Relaxed structures from a DFT study of Sb on Si's site at the 30° Shockley partial in Si (Fd-3m)

They can include metastable forms and reference structures, such as a clean host or a free molecule. Learned potentials proposed many of the starting structures, and made any amorphous part.

The defect in the dipole's cell (SbSi575, charge +1), relaxed in r2SCAN:
576
Lattice="20.5541 -18.8822 0.9265 19.5229 18.8822 -0.7957 0 0 15.3992" pbc="T T T"
Si 11.993 9.026 -0.322
Si 27.567 9.825 -0.264
Si 16.501 5.885 -0.153
Si 25.382 6.67 -0.175
Si 25.363 9.019 -0.184
Si 14.234 9.801 -0.204
Si 14.272 12.17 -0.182
Si 16.55 3.53 -0.087
Si 23.225 3.53 -0.073
Si 23.173 5.882 -0.126
Si 18.727 6.664 -0.124
Si 18.71 9.02 -0.139
Si 20.933 9.804 -0.134
Si 20.944 12.16 -0.105
Si 16.513 12.945 -0.115
Si 23.162 12.947 -0.131
Si 23.198 15.303 -0.065
Si 21.018 2.74 -0.048
Si 16.572 15.303 -0.041
Si 18.812 16.107 -0.016
Si 12.379 -0.411 0.139
Si 18.912 -0.398 0.08
Si 14.55 0.389 0.066
Si 21.116 0.386 0.059
Si 25.744 -2.745 0.246
Si 12.422 -2.778 0.265
Si 28.06 -6.683 0.396
Si 10.288 -6.035 0.436
Si 10.284 -3.726 0.436
Si 30.123 -3.516 0.407
Si 30.3 -5.887 0.494
Si 8.049 -6.726 0.556
Si 5.88 -2.774 0.672
Sb 32.583 -2.715 0.827
Si 5.953 -0.393 0.85
Si 3.789 0.409 0.942
Si 39.558 -0.407 1.07
Si 37.369 0.404 1.123
Si 4.065 2.764 1.164
Si 6.333 3.528 1.243
Si 32.841 -0.178 1.311
Si 6.375 5.893 1.318
Si 33.117 3.617 1.44
Si 33.135 5.956 1.483
Si 8.625 6.644 1.516
Si 28.699 6.721 1.611
Si 28.688 9.059 1.633
Si 10.875 9.833 1.576
Si 9.186 -0.625 1.716
Si 10.949 2.693 1.679
Si 30.898 2.908 1.659
Si 13.136 5.878 1.678
Si 26.505 5.898 1.738
Si 15.361 9.025 1.736
Si 13.173 3.515 1.76
Si 26.546 3.545 1.788
Si 19.844 5.879 1.809
Si 15.368 6.663 1.756
Si 22.06 6.662 1.8
Si 22.04 9.014 1.787
Si 17.593 9.804 1.783
Si 24.255 9.798 1.751
Si 24.256 12.146 1.776
Si 17.615 12.163 1.815
Si 19.843 12.951 1.83
Si 28.822 -0.373 1.935
Si 24.474 0.391 1.937
Si 17.679 2.742 1.86
Si 24.349 2.745 1.851
Si 19.896 3.525 1.866
Si 19.894 15.308 1.903
Si 22.118 16.106 1.884
Si 15.595 -0.4 2.04
Si 22.269 -0.401 1.974
Si 11.246 0.367 2.036
Si 17.8 0.39 2.002
Si 17.967 -16.108 2.099
Si 20.194 -15.317 2.08
Si 20.172 -3.536 2.111
Si 15.723 -2.753 2.127
Si 22.389 -2.753 2.115
Si 20.24 -12.96 2.152
Si 15.824 -12.152 2.207
Si 22.47 -12.179 2.168
Si 15.822 -9.804 2.231
Si 22.483 -9.82 2.196
Si 18.038 -9.024 2.193
Si 24.716 -9.043 2.242
Si 18.013 -6.671 2.179
Si 24.7 -6.681 2.22
Si 13.57 -5.904 2.243
Si 20.23 -5.89 2.168
Si 13.526 -3.552 2.192
Si 26.869 -3.53 2.222
Si 26.931 -5.894 2.299
Si 9.17 -2.884 2.328
Si 29.085 -2.699 2.319
Si 30.858 0.656 2.29
Si 29.197 -9.855 2.4
Si 11.387 -9.063 2.35
Si 11.375 -6.725 2.372
Si 31.444 -6.664 2.467
Si 6.944 -5.957 2.501
Si 6.963 -3.618 2.546
Si 33.708 -5.945 2.672
Si 7.257 0.365 2.698
Si 36.07 -2.765 2.837
Si 33.845 -3.6 2.898
Si 2.72 -0.407 2.861
Si 0.53 0.4 2.915
Si 36.307 -0.407 3.049
Si 34.156 0.421 3.179
Si 7.478 2.705 3.151
Si 34.209 2.798 3.325
Si 32.028 6.723 3.428
Si 9.748 3.431 3.535
Si 9.752 5.822 3.476
Si 11.993 9.026 3.532
Si 29.786 3.734 3.556
Si 29.785 6.04 3.551
Si 11.987 6.645 3.576
Si 27.582 9.811 3.586
Si 14.317 2.735 3.726
Si 27.652 2.773 3.715
Si 16.496 5.881 3.698
Si 23.183 5.881 3.722
Si 18.722 6.662 3.726
Si 25.393 6.674 3.672
Si 18.71 9.019 3.711
Si 25.369 9.023 3.665
Si 14.235 9.798 3.653
Si 20.933 9.804 3.715
Si 14.265 12.163 3.689
Si 20.95 12.162 3.744
Si 16.505 12.948 3.744
Si 23.171 12.949 3.717
Si 27.693 0.404 3.839
Si 21.026 2.741 3.799
Si 16.543 3.523 3.765
Si 23.234 3.528 3.774
Si 16.578 15.307 3.841
Si 23.219 15.307 3.78
Si 18.81 16.107 3.849
Si 18.954 -0.396 3.917
Si 25.52 -0.397 3.91
Si 14.437 0.386 3.947
Si 21.158 0.389 3.897
Si 21.278 -16.114 3.998
Si 23.52 -15.321 4.022
Si 19.053 -2.749 4.025
Si 12.225 -0.429 4.046
Si 16.895 -15.301 4.051
Si 23.575 -12.962 4.096
Si 16.922 -12.947 4.114
Si 19.141 -12.167 4.086
Si 19.145 -9.811 4.115
Si 21.369 -9.032 4.118
Si 21.346 -6.676 4.102
Si 16.901 -5.89 4.105
Si 23.571 -5.898 4.13
Si 16.845 -3.538 4.051
Si 23.511 -3.543 4.066
Si 12.415 -2.774 4.122
Si 25.726 -2.745 4.111
Si 25.818 -12.189 4.16
Si 12.509 -9.829 4.246
Si 25.841 -9.822 4.181
Si 14.713 -9.026 4.166
Si 14.692 -6.677 4.156
Si 28.086 -6.663 4.249
Si 28.081 -9.043 4.297
Si 10.245 -5.914 4.293
Si 10.225 -3.554 4.3
Si 30.341 -3.46 4.285
Si 8.046 -6.725 4.408
Si 30.325 -5.847 4.352
Si 5.921 -2.792 4.513
Si 6.134 -0.43 4.637
Si 32.619 -2.723 4.702
Si 3.927 0.392 4.746
Si 30.93 0.627 4.736
Si 32.983 -0.39 5.044
Si 39.502 -0.406 4.963
Si 37.313 0.402 5.035
Si 4.085 2.756 5.003
Si 6.347 3.519 5.077
Si 6.385 5.887 5.159
Si 33.133 3.628 5.269
Si 33.14 5.963 5.331
Si 30.932 2.88 5.382
Si 8.63 6.644 5.361
Si 10.874 9.838 5.427
Si 10.921 2.679 5.544
Si 13.127 5.866 5.531
Si 28.694 6.729 5.513
Si 28.687 9.064 5.509
Si 13.158 3.499 5.614
Si 26.54 3.548 5.64
Si 26.5 5.9 5.595
Si 15.363 6.653 5.608
Si 22.063 6.661 5.645
Si 15.361 9.014 5.587
Si 22.04 9.013 5.635
Si 17.593 9.799 5.633
Si 24.254 9.796 5.6
Si 24.252 12.144 5.63
Si 28.982 -0.355 5.693
Si 17.684 2.743 5.706
Si 24.343 2.746 5.709
Si 19.9 3.526 5.712
Si 19.846 5.879 5.656
Si 17.619 12.158 5.663
Si 19.848 12.949 5.677
Si 22.133 16.107 5.727
Si 15.63 -0.4 5.844
Si 17.826 0.392 5.822
Si 24.44 0.392 5.832
Si 19.909 15.306 5.751
Si 20.188 -15.315 5.939
Si 22.244 -0.402 5.853
Si 17.961 -16.11 5.961
Si 20.238 -12.958 6.005
Si 22.467 -12.173 6.021
Si 22.486 -9.813 6.047
Si 18.038 -9.023 6.045
Si 18.011 -6.671 6.033
Si 20.227 -5.89 6.021
Si 13.532 -3.555 6.04
Si 20.168 -3.537 5.964
Si 15.728 -2.754 5.968
Si 22.382 -2.754 5.971
Si 11.088 0.348 5.986
Si 15.828 -12.149 6.054
Si 15.823 -9.801 6.082
Si 24.719 -9.034 6.094
Si 24.71 -6.671 6.069
Si 13.575 -5.907 6.085
Si 26.945 -5.88 6.144
Si 26.912 -3.512 6.06
Si 29.149 -2.688 6.129
Si 29.2 -9.855 6.248
Si 11.387 -9.065 6.176
Si 11.379 -6.729 6.173
Si 31.446 -6.661 6.316
Si 9.145 -2.874 6.305
Si 6.938 -5.96 6.355
Si 6.945 -3.623 6.425
Si 33.692 -5.903 6.522
Si 33.74 -3.534 6.623
Si 36.002 -2.762 6.683
Si 2.784 -0.406 6.659
Si 0.593 0.4 6.727
Si 7.091 0.394 6.651
Si 36.158 -0.398 6.94
Si 9.142 -0.622 6.961
Si 7.448 2.724 7.021
Si 33.951 0.427 7.055
Si 34.162 2.79 7.174
Si 9.745 5.828 7.329
Si 32.029 6.723 7.278
Si 9.732 3.44 7.391
Si 29.848 3.552 7.387
Si 29.83 5.912 7.391
Si 11.984 6.646 7.426
Si 11.994 9.025 7.378
Si 27.566 9.827 7.438
Si 16.503 5.881 7.546
Si 25.382 6.67 7.524
Si 25.363 9.019 7.516
Si 14.234 9.803 7.495
Si 14.264 12.171 7.517
Si 27.844 0.422 7.633
Si 14.33 2.735 7.572
Si 27.659 2.768 7.557
Si 16.551 3.527 7.612
Si 23.225 3.53 7.626
Si 23.173 5.882 7.574
Si 18.727 6.663 7.575
Si 18.711 9.019 7.561
Si 20.934 9.802 7.565
Si 20.946 12.159 7.595
Si 16.505 12.95 7.584
Si 23.164 12.947 7.569
Si 23.203 15.303 7.635
Si 25.632 -0.395 7.729
Si 21.017 2.74 7.651
Si 16.569 15.31 7.66
Si 18.81 16.107 7.684
Si 21.293 -16.114 7.842
Si 12.379 -0.411 7.839
Si 18.911 -0.398 7.779
Si 14.55 0.388 7.765
Si 21.115 0.387 7.757
Si 16.865 -15.313 7.904
Si 23.533 -15.323 7.863
Si 23.582 -12.964 7.939
Si 19.133 -12.172 7.938
Si 16.835 -3.537 7.903
Si 23.526 -3.537 7.909
Si 19.042 -2.75 7.877
Si 25.752 -2.745 7.947
Si 16.91 -12.955 7.966
Si 25.824 -12.194 8.004
Si 19.145 -9.815 7.965
Si 25.843 -9.825 8.028
Si 14.707 -9.03 8.017
Si 21.369 -9.032 7.968
Si 14.681 -6.681 8.009
Si 21.351 -6.675 7.951
Si 16.891 -5.89 7.956
Si 23.577 -5.894 7.977
Si 12.421 -2.778 7.965
Si 12.493 -9.814 8.098
Si 28.082 -9.043 8.145
Si 28.085 -6.662 8.098
Si 10.288 -6.034 8.136
Si 10.284 -3.726 8.136
Si 30.328 -3.446 8.136
Si 30.32 -5.837 8.198
Si 8.049 -6.725 8.257
Si 5.884 -2.773 8.371
Si 32.596 -2.712 8.528
Si 5.955 -0.393 8.55
Si 3.791 0.41 8.642
Si 39.556 -0.408 8.769
Si 37.366 0.4 8.824
Si 4.066 2.764 8.863
Si 6.334 3.529 8.943
Si 32.82 -0.372 8.988
Si 6.376 5.894 9.017
Si 33.115 3.613 9.138
Si 33.134 5.952 9.183
Si 8.626 6.645 9.215
Si 28.699 6.721 9.312
Si 28.688 9.058 9.333
Si 10.875 9.835 9.273
Si 9.186 -0.625 9.416
Si 10.949 2.693 9.378
Si 30.907 2.879 9.355
Si 13.136 5.876 9.377
Si 26.504 5.898 9.437
Si 15.363 9.019 9.429
Si 13.173 3.514 9.459
Si 26.545 3.545 9.487
Si 19.844 5.878 9.509
Si 15.369 6.659 9.454
Si 22.06 6.662 9.5
Si 22.04 9.014 9.487
Si 17.593 9.804 9.481
Si 24.255 9.797 9.451
Si 24.257 12.146 9.476
Si 17.615 12.163 9.509
Si 19.843 12.95 9.528
Si 28.828 -0.375 9.64
Si 24.472 0.391 9.634
Si 17.679 2.742 9.561
Si 24.348 2.745 9.55
Si 19.896 3.524 9.566
Si 19.9 15.307 9.597
Si 22.122 16.106 9.582
Si 15.595 -0.4 9.74
Si 22.268 -0.4 9.673
Si 11.246 0.367 9.736
Si 17.8 0.39 9.701
Si 17.967 -16.113 9.799
Si 20.193 -15.318 9.78
Si 20.17 -3.536 9.808
Si 15.722 -2.753 9.827
Si 22.385 -2.753 9.81
Si 20.24 -12.961 9.851
Si 15.822 -12.154 9.906
Si 22.47 -12.179 9.867
Si 15.821 -9.806 9.93
Si 22.484 -9.819 9.895
Si 18.037 -9.025 9.892
Si 24.717 -9.042 9.941
Si 18.012 -6.672 9.878
Si 24.703 -6.68 9.918
Si 13.569 -5.904 9.943
Si 20.229 -5.89 9.867
Si 13.525 -3.552 9.892
Si 26.894 -3.529 9.912
Si 26.934 -5.892 9.993
Si 9.171 -2.884 10.028
Si 29.118 -2.703 9.986
Si 30.887 0.618 9.962
Si 29.199 -9.854 10.097
Si 11.386 -9.061 10.05
Si 11.374 -6.724 10.072
Si 31.451 -6.664 10.153
Si 6.944 -5.956 10.201
Si 6.964 -3.618 10.247
Si 33.699 -5.91 10.355
Si 33.753 -3.544 10.417
Si 7.258 0.365 10.398
Si 36.02 -2.771 10.514
Si 2.72 -0.407 10.56
Si 0.531 0.4 10.613
Si 36.292 -0.417 10.74
Si 34.128 0.387 10.833
Si 7.478 2.705 10.85
Si 34.201 2.769 11.012
Si 32.026 6.722 11.125
Si 9.748 3.431 11.235
Si 29.79 3.72 11.246
Si 9.752 5.822 11.174
Si 29.787 6.028 11.247
Si 11.993 9.024 11.226
Si 11.987 6.644 11.274
Si 14.236 9.794 11.34
Si 27.582 9.811 11.286
Si 14.317 2.735 11.426
Si 27.651 2.773 11.413
Si 16.496 5.881 11.397
Si 23.183 5.881 11.422
Si 18.722 6.662 11.426
Si 25.393 6.673 11.371
Si 18.71 9.019 11.409
Si 25.369 9.023 11.365
Si 20.933 9.804 11.415
Si 14.267 12.158 11.353
Si 20.95 12.161 11.442
Si 16.504 12.948 11.437
Si 23.171 12.949 11.416
Si 27.686 0.406 11.531
Si 21.025 2.741 11.499
Si 16.543 3.523 11.465
Si 23.233 3.528 11.474
Si 16.573 15.308 11.501
Si 23.219 15.307 11.48
Si 18.807 16.107 11.534
Si 18.953 -0.396 11.617
Si 25.515 -0.398 11.608
Si 14.437 0.386 11.647
Si 21.157 0.389 11.596
Si 21.279 -16.114 11.697
Si 16.885 -15.311 11.746
Si 23.52 -15.322 11.722
Si 19.052 -2.75 11.724
Si 12.225 -0.429 11.746
Si 16.918 -12.955 11.812
Si 23.575 -12.963 11.795
Si 19.137 -12.171 11.785
Si 19.143 -9.815 11.813
Si 21.366 -9.034 11.816
Si 21.344 -6.678 11.8
Si 16.901 -5.891 11.804
Si 23.568 -5.9 11.826
Si 16.845 -3.539 11.751
Si 23.507 -3.545 11.756
Si 12.415 -2.774 11.823
Si 25.722 -2.747 11.788
Si 25.817 -12.19 11.859
Si 12.508 -9.83 11.945
Si 25.839 -9.823 11.879
Si 14.713 -9.027 11.865
Si 14.691 -6.678 11.856
Si 28.084 -6.666 11.943
Si 28.08 -9.046 11.994
Si 10.245 -5.914 11.993
Si 30.323 -5.85 12.036
Si 10.225 -3.553 12
Si 30.335 -3.464 11.969
Si 8.046 -6.725 12.108
Si 5.921 -2.792 12.214
Si 32.619 -2.724 12.316
Si 6.134 -0.431 12.336
Si 3.927 0.391 12.445
Si 30.928 0.614 12.417
Si 32.979 -0.399 12.727
Si 39.499 -0.408 12.658
Si 37.307 0.4 12.72
Si 4.084 2.755 12.702
Si 6.347 3.518 12.776
Si 6.383 5.885 12.858
Si 33.13 3.623 12.952
Si 33.139 5.959 13.025
Si 30.932 2.867 13.077
Si 8.63 6.641 13.06
Si 10.873 9.831 13.124
Si 10.921 2.68 13.243
Si 13.127 5.867 13.231
Si 28.695 6.725 13.208
Si 28.687 9.061 13.206
Si 13.158 3.499 13.314
Si 26.539 3.548 13.337
Si 26.499 5.9 13.294
Si 15.362 6.656 13.307
Si 22.062 6.662 13.345
Si 15.359 9.019 13.281
Si 22.039 9.014 13.335
Si 17.593 9.799 13.331
Si 24.254 9.796 13.3
Si 24.252 12.144 13.33
Si 28.973 -0.348 13.385
Si 17.684 2.744 13.407
Si 24.342 2.746 13.408
Si 19.899 3.526 13.413
Si 19.846 5.88 13.356
Si 17.619 12.159 13.356
Si 19.847 12.949 13.375
Si 19.902 15.307 13.443
Si 22.129 16.106 13.424
Si 15.63 -0.4 13.544
Si 17.826 0.392 13.522
Si 24.437 0.392 13.529
Si 20.187 -15.317 13.636
Si 22.242 -0.403 13.552
Si 17.959 -16.112 13.655
Si 20.235 -12.96 13.704
Si 22.465 -12.175 13.719
Si 22.482 -9.816 13.745
Si 18.037 -9.024 13.743
Si 18.011 -6.672 13.732
Si 20.227 -5.891 13.72
Si 13.532 -3.555 13.74
Si 20.168 -3.537 13.662
Si 26.874 -3.523 13.745
Si 15.729 -2.754 13.668
Si 22.383 -2.755 13.666
Si 11.088 0.348 13.686
Si 15.827 -12.151 13.75
Si 15.822 -9.803 13.78
Si 24.715 -9.039 13.792
Si 24.703 -6.677 13.766
Si 13.575 -5.907 13.785
Si 26.936 -5.889 13.836
Si 29.096 -2.688 13.778
Si 29.197 -9.859 13.946
Si 11.387 -9.066 13.875
Si 11.379 -6.73 13.873
Si 31.439 -6.668 14
Si 9.144 -2.874 14.006
Si 6.937 -5.96 14.055
Si 6.945 -3.623 14.125
Si 33.823 -3.6 14.143
Si 33.7 -5.952 14.2
Si 36.04 -2.76 14.363
Si 2.782 -0.406 14.357
Si 0.59 0.399 14.422
Si 7.091 0.394 14.351
Si 36.164 -0.394 14.635
Si 9.141 -0.622 14.661
Si 33.965 0.452 14.719
Si 7.448 2.723 14.721
Si 34.167 2.811 14.863
Si 9.745 5.828 15.029
Si 32.03 6.72 14.974
Si 9.732 3.44 15.091
Si 29.846 3.553 15.078
Si 29.83 5.913 15.087
Si 11.984 6.646 15.126
Si 27.839 0.423 15.327
Si 14.33 2.736 15.272
Si 27.658 2.769 15.256
Si 25.628 -0.395 15.427
Si 21.291 -16.115 15.54
Si 16.872 -15.307 15.6
Si 23.531 -15.326 15.562
Si 23.578 -12.967 15.638
Si 19.134 -12.17 15.637
Si 16.837 -3.537 15.603
Si 23.52 -3.537 15.609
Si 19.044 -2.751 15.576
Si 16.912 -12.95 15.664
Si 25.82 -12.2 15.703
Si 19.144 -9.813 15.664
Si 25.835 -9.833 15.727
Si 14.707 -9.031 15.716
Si 21.368 -9.032 15.668
Si 14.681 -6.681 15.708
Si 21.35 -6.675 15.65
Si 16.891 -5.89 15.656
Si 23.576 -5.895 15.677
Si 12.493 -9.816 15.796
Si 28.073 -9.059 15.844
